Relaxed structures from a DFT study of Ir(CH2CHCH) adsorbed on Ir(111)

They can include metastable forms and reference structures, such as a clean host or a free molecule. Learned potentials proposed many of the starting structures, and made any amorphous part.

A slab (C3H4Ir97), relaxed in rev-vdW-DF2 with the first 64 atoms held:
104
Lattice="10.9144 0 0 -5.4572 9.4522 0 0 0 30" pbc="T T F"
Ir 1.364 0.788 6
Ir 4.093 0.788 6
Ir 6.822 0.788 6
Ir 9.55 0.788 6
Ir 0 3.151 6
Ir 2.729 3.151 6
Ir 5.457 3.151 6
Ir 8.186 3.151 6
Ir -1.364 5.514 6
Ir 1.364 5.514 6
Ir 4.093 5.514 6
Ir 6.822 5.514 6
Ir -2.729 7.877 6
Ir 0 7.877 6
Ir 2.729 7.877 6
Ir 5.457 7.877 6
Ir 0 0 8.228
Ir 2.729 0 8.228
Ir 5.457 0 8.228
Ir 8.186 0 8.228
Ir -1.364 2.363 8.228
Ir 1.364 2.363 8.228
Ir 4.093 2.363 8.228
Ir 6.822 2.363 8.228
Ir -2.729 4.726 8.228
Ir 0 4.726 8.228
Ir 2.729 4.726 8.228
Ir 5.457 4.726 8.228
Ir -4.093 7.089 8.228
Ir -1.364 7.089 8.228
Ir 1.364 7.089 8.228
Ir 4.093 7.089 8.228
Ir 0 1.575 10.456
Ir 2.729 1.575 10.456
Ir 5.457 1.575 10.456
Ir 8.186 1.575 10.456
Ir -1.364 3.938 10.456
Ir 1.364 3.938 10.456
Ir 4.093 3.938 10.456
Ir 6.822 3.938 10.456
Ir -2.729 6.301 10.456
Ir 0 6.301 10.456
Ir 2.729 6.301 10.456
Ir 5.457 6.301 10.456
Ir -4.093 8.665 10.456
Ir -1.364 8.665 10.456
Ir 1.364 8.665 10.456
Ir 4.093 8.665 10.456
Ir 1.364 0.788 12.684
Ir 4.093 0.788 12.684
Ir 6.822 0.788 12.684
Ir 9.55 0.788 12.684
Ir 0 3.151 12.684
Ir 2.729 3.151 12.684
Ir 5.457 3.151 12.684
Ir 8.186 3.151 12.684
Ir -1.364 5.514 12.684
Ir 1.364 5.514 12.684
Ir 4.093 5.514 12.684
Ir 6.822 5.514 12.684
Ir -2.729 7.877 12.684
Ir 0 7.877 12.684
Ir 2.729 7.877 12.684
Ir 5.457 7.877 12.684
Ir 0 0.007 14.894
Ir 8.185 0.002 14.898
Ir -1.346 2.373 14.897
Ir 1.37 2.396 14.931
Ir 4.087 2.361 14.888
Ir 6.834 2.358 14.889
Ir -2.72 4.727 14.901
Ir 0.012 4.724 14.924
Ir 2.725 4.724 14.912
Ir 5.447 4.717 14.918
Ir -1.357 7.073 14.905
Ir 1.354 7.069 14.902
Ir 4.076 7.074 14.908
Ir 6.81 7.077 14.893
Ir -2.732 9.45 14.899
Ir -0.003 9.441 14.89
Ir 2.753 1.534 17.075
Ir 5.479 1.546 17.071
Ir 0.015 1.559 17.071
Ir 8.21 1.58 17.078
Ir 4.219 3.827 17.117
Ir 6.859 3.917 17.083
Ir -2.78 6.324 17.061
Ir 5.441 6.286 17.136
Ir 2.709 6.455 17.096
Ir -4.104 8.654 17.078
Ir -1.365 8.663 17.081
Ir 1.344 8.673 17.073
Ir 4.108 8.692 17.078
Ir -1.378 3.954 17.17
Ir -0.033 6.303 17.201
Ir 1.434 3.889 17.286
C -0.548 4.987 18.766
Ir 3.274 5.097 18.994
C 0.564 4.135 19.253
H -1.237 5.428 19.507
H 0.234 3.14 19.59
C 1.647 4.698 20.126
H 1.414 5.704 20.536
H 1.954 3.998 20.925

A slab (C3H4Ir97), relaxed in rev-vdW-DF2 with the first 64 atoms held:
104
Lattice="10.9144 0 0 -5.4572 9.4522 0 0 0 30" pbc="T T F"
Ir 1.364 0.788 6
Ir 4.093 0.788 6
Ir 6.822 0.788 6
Ir 9.55 0.788 6
Ir 0 3.151 6
Ir 2.729 3.151 6
Ir 5.457 3.151 6
Ir 8.186 3.151 6
Ir -1.364 5.514 6
Ir 1.364 5.514 6
Ir 4.093 5.514 6
Ir 6.822 5.514 6
Ir -2.729 7.877 6
Ir 0 7.877 6
Ir 2.729 7.877 6
Ir 5.457 7.877 6
Ir 0 0 8.228
Ir 2.729 0 8.228
Ir 5.457 0 8.228
Ir 8.186 0 8.228
Ir -1.364 2.363 8.228
Ir 1.364 2.363 8.228
Ir 4.093 2.363 8.228
Ir 6.822 2.363 8.228
Ir -2.729 4.726 8.228
Ir 0 4.726 8.228
Ir 2.729 4.726 8.228
Ir 5.457 4.726 8.228
Ir -4.093 7.089 8.228
Ir -1.364 7.089 8.228
Ir 1.364 7.089 8.228
Ir 4.093 7.089 8.228
Ir 0 1.575 10.456
Ir 2.729 1.575 10.456
Ir 5.457 1.575 10.456
Ir 8.186 1.575 10.456
Ir -1.364 3.938 10.456
Ir 1.364 3.938 10.456
Ir 4.093 3.938 10.456
Ir 6.822 3.938 10.456
Ir -2.729 6.301 10.456
Ir 0 6.301 10.456
Ir 2.729 6.301 10.456
Ir 5.457 6.301 10.456
Ir -4.093 8.665 10.456
Ir -1.364 8.665 10.456
Ir 1.364 8.665 10.456
Ir 4.093 8.665 10.456
Ir 1.364 0.788 12.684
Ir 4.093 0.788 12.684
Ir 6.822 0.788 12.684
Ir 9.55 0.788 12.684
Ir 0 3.151 12.684
Ir 2.729 3.151 12.684
Ir 5.457 3.151 12.684
Ir 8.186 3.151 12.684
Ir -1.364 5.514 12.684
Ir 1.364 5.514 12.684
Ir 4.093 5.514 12.684
Ir 6.822 5.514 12.684
Ir -2.729 7.877 12.684
Ir 0 7.877 12.684
Ir 2.729 7.877 12.684
Ir 5.457 7.877 12.684
Ir 2.735 0.001 14.904
Ir 5.471 0.008 14.929
Ir 4.116 2.349 14.916
Ir 1.372 2.356 14.905
Ir 6.824 2.35 14.919
Ir 9.55 2.351 14.914
Ir -2.724 4.722 14.894
Ir 0.008 4.723 14.891
Ir 2.739 4.721 14.901
Ir 5.46 4.721 14.904
Ir -4.089 7.088 14.896
Ir -1.359 7.091 14.896
Ir 1.378 7.093 14.908
Ir 4.098 7.095 14.901
Ir 2.737 9.448 14.895
Ir 5.456 9.445 14.904
Ir 0.04 1.577 17.085
Ir 2.74 1.567 17.087
Ir 8.229 1.648 17.095
Ir -1.343 3.946 17.075
Ir 1.38 3.933 17.083
Ir 4.109 3.935 17.086
Ir 6.833 3.97 17.068
Ir -2.717 6.298 17.086
Ir 0.008 6.283 17.073
Ir 2.751 6.268 17.082
Ir 5.465 6.306 17.087
Ir -1.383 8.646 17.078
Ir 1.321 8.59 17.077
Ir -4.091 8.658 17.088
Ir 4.131 8.651 17.177
Ir 5.466 1.57 17.274
Ir 7.986 0.067 19.077
C 6.14 1.402 19.177
H 6.508 2.335 19.628
H -0.04 8.886 19.904
C 6.105 0.268 20.064
C 7.155 0.21 21.04
H 7.534 1.136 21.49
H 1.786 8.769 21.665

A slab (C3H4Ir97), relaxed in rev-vdW-DF2 with the first 64 atoms held:
104
Lattice="10.9144 0 0 -5.4572 9.4522 0 0 0 30" pbc="T T F"
Ir 1.364 0.788 6
Ir 4.093 0.788 6
Ir 6.822 0.788 6
Ir 9.55 0.788 6
Ir 0 3.151 6
Ir 2.729 3.151 6
Ir 5.457 3.151 6
Ir 8.186 3.151 6
Ir -1.364 5.514 6
Ir 1.364 5.514 6
Ir 4.093 5.514 6
Ir 6.822 5.514 6
Ir -2.729 7.877 6
Ir 0 7.877 6
Ir 2.729 7.877 6
Ir 5.457 7.877 6
Ir 0 0 8.228
Ir 2.729 0 8.228
Ir 5.457 0 8.228
Ir 8.186 0 8.228
Ir -1.364 2.363 8.228
Ir 1.364 2.363 8.228
Ir 4.093 2.363 8.228
Ir 6.822 2.363 8.228
Ir -2.729 4.726 8.228
Ir 0 4.726 8.228
Ir 2.729 4.726 8.228
Ir 5.457 4.726 8.228
Ir -4.093 7.089 8.228
Ir -1.364 7.089 8.228
Ir 1.364 7.089 8.228
Ir 4.093 7.089 8.228
Ir 0 1.575 10.456
Ir 2.729 1.575 10.456
Ir 5.457 1.575 10.456
Ir 8.186 1.575 10.456
Ir -1.364 3.938 10.456
Ir 1.364 3.938 10.456
Ir 4.093 3.938 10.456
Ir 6.822 3.938 10.456
Ir -2.729 6.301 10.456
Ir 0 6.301 10.456
Ir 2.729 6.301 10.456
Ir 5.457 6.301 10.456
Ir -4.093 8.665 10.456
Ir -1.364 8.665 10.456
Ir 1.364 8.665 10.456
Ir 4.093 8.665 10.456
Ir 1.364 0.788 12.684
Ir 4.093 0.788 12.684
Ir 6.822 0.788 12.684
Ir 9.55 0.788 12.684
Ir 0 3.151 12.684
Ir 2.729 3.151 12.684
Ir 5.457 3.151 12.684
Ir 8.186 3.151 12.684
Ir -1.364 5.514 12.684
Ir 1.364 5.514 12.684
Ir 4.093 5.514 12.684
Ir 6.822 5.514 12.684
Ir -2.729 7.877 12.684
Ir 0 7.877 12.684
Ir 2.729 7.877 12.684
Ir 5.457 7.877 12.684
Ir 8.197 0.001 14.886
Ir -1.353 2.362 14.899
Ir 1.374 2.356 14.889
Ir 4.1 2.368 14.904
Ir 6.83 2.383 14.904
Ir -2.732 4.731 14.912
Ir 0.001 4.728 14.895
Ir 2.741 4.723 14.899
Ir 5.467 4.733 14.901
Ir -1.398 7.071 14.931
Ir 1.365 7.089 14.892
Ir 4.109 7.089 14.896
Ir 6.82 7.088 14.942
Ir -5.434 9.443 14.918
Ir -2.737 9.44 14.915
Ir -0.006 9.449 14.894
Ir 0.019 1.596 17.073
Ir 2.748 1.601 17.074
Ir 5.481 1.573 17.075
Ir 8.201 1.562 17.07
Ir 6.892 3.846 17.128
Ir -1.305 3.923 17.079
Ir 1.391 3.937 17.081
Ir 4.108 3.93 17.11
Ir 0.048 6.295 17.079
Ir 2.729 6.307 17.07
Ir 5.378 6.357 17.127
Ir -1.308 8.687 17.061
Ir 1.381 8.668 17.069
Ir 4.08 8.671 17.062
Ir -2.648 6.299 17.234
Ir -4.074 8.706 17.308
Ir 6.535 5.389 19.062
C -2.927 6.731 19.271
C -3.246 8.17 19.338
C -4.545 8.758 19.424
H 5.507 8.127 19.65
H -2.397 8.809 19.619
H 0.841 0.33 19.799
H -2.06 6.423 19.882

A slab (C3H4Ir97), relaxed in rev-vdW-DF2 with the first 64 atoms held:
104
Lattice="10.9144 0 0 -5.4572 9.4522 0 0 0 30" pbc="T T F"
Ir 1.364 0.788 6
Ir 4.093 0.788 6
Ir 6.822 0.788 6
Ir 9.55 0.788 6
Ir 0 3.151 6
Ir 2.729 3.151 6
Ir 5.457 3.151 6
Ir 8.186 3.151 6
Ir -1.364 5.514 6
Ir 1.364 5.514 6
Ir 4.093 5.514 6
Ir 6.822 5.514 6
Ir -2.729 7.877 6
Ir 0 7.877 6
Ir 2.729 7.877 6
Ir 5.457 7.877 6
Ir 0 0 8.228
Ir 2.729 0 8.228
Ir 5.457 0 8.228
Ir 8.186 0 8.228
Ir -1.364 2.363 8.228
Ir 1.364 2.363 8.228
Ir 4.093 2.363 8.228
Ir 6.822 2.363 8.228
Ir -2.729 4.726 8.228
Ir 0 4.726 8.228
Ir 2.729 4.726 8.228
Ir 5.457 4.726 8.228
Ir -4.093 7.089 8.228
Ir -1.364 7.089 8.228
Ir 1.364 7.089 8.228
Ir 4.093 7.089 8.228
Ir 0 1.575 10.456
Ir 2.729 1.575 10.456
Ir 5.457 1.575 10.456
Ir 8.186 1.575 10.456
Ir -1.364 3.938 10.456
Ir 1.364 3.938 10.456
Ir 4.093 3.938 10.456
Ir 6.822 3.938 10.456
Ir -2.729 6.301 10.456
Ir 0 6.301 10.456
Ir 2.729 6.301 10.456
Ir 5.457 6.301 10.456
Ir -4.093 8.665 10.456
Ir -1.364 8.665 10.456
Ir 1.364 8.665 10.456
Ir 4.093 8.665 10.456
Ir 1.364 0.788 12.684
Ir 4.093 0.788 12.684
Ir 6.822 0.788 12.684
Ir 9.55 0.788 12.684
Ir 0 3.151 12.684
Ir 2.729 3.151 12.684
Ir 5.457 3.151 12.684
Ir 8.186 3.151 12.684
Ir -1.364 5.514 12.684
Ir 1.364 5.514 12.684
Ir 4.093 5.514 12.684
Ir 6.822 5.514 12.684
Ir -2.729 7.877 12.684
Ir 0 7.877 12.684
Ir 2.729 7.877 12.684
Ir 5.457 7.877 12.684
Ir -1.351 2.361 14.899
Ir 1.375 2.365 14.908
Ir 4.094 2.364 14.894
Ir 6.826 2.361 14.894
Ir -2.719 4.726 14.902
Ir 0.016 4.728 14.897
Ir 2.74 4.745 14.922
Ir 5.459 4.734 14.898
Ir -4.093 7.092 14.917
Ir -1.353 7.086 14.91
Ir 1.387 7.078 14.916
Ir 4.093 7.087 14.908
Ir -5.449 9.441 14.914
Ir -2.725 9.446 14.889
Ir 0.006 9.442 14.901
Ir 2.737 9.442 14.9
Ir 0.027 1.598 17.095
Ir 2.74 1.556 17.079
Ir 5.465 1.563 17.078
Ir 8.193 1.58 17.071
Ir -1.341 3.931 17.082
Ir 1.381 3.936 17.088
Ir 4.122 3.907 17.066
Ir 6.838 3.918 17.074
Ir 5.535 6.238 17.106
Ir -2.678 6.288 17.095
Ir 0.022 6.293 17.088
Ir -1.368 8.662 17.083
Ir 1.367 8.672 17.072
Ir 4.069 8.742 17.091
Ir -4.087 8.643 17.183
Ir 2.746 6.298 17.272
Ir 5.24 7.798 19.125
C 3.426 6.473 19.179
H 3.777 5.538 19.636
H 2.647 8.426 19.906
C 3.345 7.601 20.074
C 4.372 7.657 21.073
H 4.741 6.731 21.53
H 4.449 8.55 21.699

A slab (C3H4Ir97), relaxed in rev-vdW-DF2 with the first 64 atoms held:
104
Lattice="10.9144 0 0 -5.4572 9.4522 0 0 0 30" pbc="T T F"
Ir 1.364 0.788 6
Ir 4.093 0.788 6
Ir 6.822 0.788 6
Ir 9.55 0.788 6
Ir 0 3.151 6
Ir 2.729 3.151 6
Ir 5.457 3.151 6
Ir 8.186 3.151 6
Ir -1.364 5.514 6
Ir 1.364 5.514 6
Ir 4.093 5.514 6
Ir 6.822 5.514 6
Ir -2.729 7.877 6
Ir 0 7.877 6
Ir 2.729 7.877 6
Ir 5.457 7.877 6
Ir 0 0 8.228
Ir 2.729 0 8.228
Ir 5.457 0 8.228
Ir 8.186 0 8.228
Ir -1.364 2.363 8.228
Ir 1.364 2.363 8.228
Ir 4.093 2.363 8.228
Ir 6.822 2.363 8.228
Ir -2.729 4.726 8.228
Ir 0 4.726 8.228
Ir 2.729 4.726 8.228
Ir 5.457 4.726 8.228
Ir -4.093 7.089 8.228
Ir -1.364 7.089 8.228
Ir 1.364 7.089 8.228
Ir 4.093 7.089 8.228
Ir 0 1.575 10.456
Ir 2.729 1.575 10.456
Ir 5.457 1.575 10.456
Ir 8.186 1.575 10.456
Ir -1.364 3.938 10.456
Ir 1.364 3.938 10.456
Ir 4.093 3.938 10.456
Ir 6.822 3.938 10.456
Ir -2.729 6.301 10.456
Ir 0 6.301 10.456
Ir 2.729 6.301 10.456
Ir 5.457 6.301 10.456
Ir -4.093 8.665 10.456
Ir -1.364 8.665 10.456
Ir 1.364 8.665 10.456
Ir 4.093 8.665 10.456
Ir 1.364 0.788 12.684
Ir 4.093 0.788 12.684
Ir 6.822 0.788 12.684
Ir 9.55 0.788 12.684
Ir 0 3.151 12.684
Ir 2.729 3.151 12.684
Ir 5.457 3.151 12.684
Ir 8.186 3.151 12.684
Ir -1.364 5.514 12.684
Ir 1.364 5.514 12.684
Ir 4.093 5.514 12.684
Ir 6.822 5.514 12.684
Ir -2.729 7.877 12.684
Ir 0 7.877 12.684
Ir 2.729 7.877 12.684
Ir 5.457 7.877 12.684
Ir 8.185 0.002 14.943
Ir 10.908 0.001 14.912
Ir 1.351 2.346 14.904
Ir 6.829 2.349 14.896
Ir 4.097 2.353 14.886
Ir 9.549 2.351 14.901
Ir -2.72 4.717 14.899
Ir -0.001 4.718 14.904
Ir 2.728 4.733 14.894
Ir 5.457 4.726 14.892
Ir -1.354 7.084 14.889
Ir 1.371 7.102 14.915
Ir 4.091 7.127 14.931
Ir 6.821 7.087 14.895
Ir -2.723 9.443 14.898
Ir 0.019 9.436 14.919
Ir 0.116 1.561 17.128
Ir 2.748 1.569 17.07
Ir 5.444 1.584 17.062
Ir 8.096 1.616 17.127
Ir -1.35 3.929 17.111
Ir 1.378 3.919 17.075
Ir 4.097 3.922 17.069
Ir 6.817 3.935 17.07
Ir 2.737 6.241 17.061
Ir -2.714 6.279 17.081
Ir -0.013 6.272 17.074
Ir 5.486 6.264 17.079
Ir -4.05 8.62 17.079
Ir -1.373 8.638 17.073
Ir 4.135 8.597 17.235
Ir 1.338 8.627 17.307
Ir 9.515 1.103 19.06
C 2.222 8.179 19.339
C 3.627 8.624 19.273
C 1.062 9.007 19.424
H 6.634 0.618 19.649
H 2.093 7.122 19.615
H 0.139 8.556 19.797
H 4.329 8.027 19.882
